Relaxed point defects in Hg2BeTe3 (Cmc21)

Each is one defect in a periodic cell, named by the atoms that it adds and removes. Nearby atoms may have rearranged, and its site needn't be the most stable one. Unless it was free, the lattice is the bulk crystal's, which may come from another functional.

One interstitial P atom (Be12Hg24PTe36, net moment 1 μB), relaxed in r2SCAN+rVV10 with the lattice free:
73
Lattice="-13.212 -0.126 0.0049 0.0047 0.008 -14.3549 19.7158 -11.2396 -21.533" pbc="T T T"
Te 13.038 -10.293 -33.457
Te 17.593 -10.062 -33.062
Te 8.427 -9.903 -33.033
Te 6.463 -8.535 -29.925
Te 11.083 -8.917 -29.503
Te 15.065 -8.895 -29.527
Be 13.083 -10.094 -28.754
Hg 4.383 -10.029 -28.741
Hg 8.552 -10.016 -28.735
Te 13.067 -10.256 -26.273
Te 6.62 -6.566 -26.299
Te 4.517 -9.909 -25.927
Te 8.505 -9.943 -25.899
Te -1.923 -6.243 -25.936
Te 2.022 -6.208 -25.901
Be 6.504 -8.741 -25.171
Hg 15.174 -8.793 -25.086
Hg 10.962 -8.802 -25.044
Te 6.428 -8.702 -22.684
Te 0.04 -4.757 -22.727
Te 8.567 -5.024 -22.452
Te 15.071 -8.885 -22.281
Te 4.519 -5.146 -22.311
Te 11.083 -8.805 -22.245
Be 13.058 -10.079 -21.574
Hg -2.128 -6.089 -21.57
Hg 8.651 -10.051 -21.476
Hg 17.539 -10.115 -21.525
Hg 2.042 -6.286 -21.472
Be 5.761 -6.882 -21.284
Te 8.054 -6.501 -19.729
P 5.719 -7.073 -19.189
Te 0.098 -2.806 -19.105
Te 2.06 -6.175 -18.679
Te -1.86 -6.137 -18.721
Te -8.496 -2.538 -18.671
Be 6.264 -8.827 -18.059
Hg 15.141 -8.767 -18.016
Hg 10.966 -8.715 -17.968
Hg 4.766 -5.152 -17.956
Be 0.107 -4.989 -17.984
Hg -4.318 -4.773 -17.776
Te 0.023 -4.814 -15.513
Te -6.66 -1.015 -15.512
Te -2.028 -1.537 -15.173
Te 8.557 -5.154 -15.09
Te 4.574 -5.141 -15.138
Te 1.966 -1.383 -15.133
Be 6.522 -6.383 -14.428
Hg -2.067 -6.337 -14.406
Hg 2.104 -6.343 -14.359
Be -0.001 -2.641 -14.401
Hg -4.582 -2.529 -14.372
Hg -8.729 -2.558 -14.325
Te 0.024 -2.828 -11.934
Te -4.678 -2.427 -11.56
Te -8.621 -2.48 -11.511
Hg 8.784 -5.03 -10.941
Hg 4.529 -5.092 -10.783
Be 0.039 -4.999 -10.837
Be -6.66 -1.225 -10.789
Hg 2.07 -1.241 -10.766
Hg -2.138 -1.513 -10.72
Te -6.591 -1.043 -8.319
Te -1.928 -1.396 -7.928
Te 2.028 -1.382 -7.945
Be 0.057 -2.608 -7.221
Hg -4.424 -2.534 -7.213
Hg -8.657 -2.529 -7.114
Te -4.522 -2.215 -4.404
Hg 2.194 -1.299 -3.591
Be -6.589 -1.192 -3.631
Hg -1.928 -1.231 -3.616
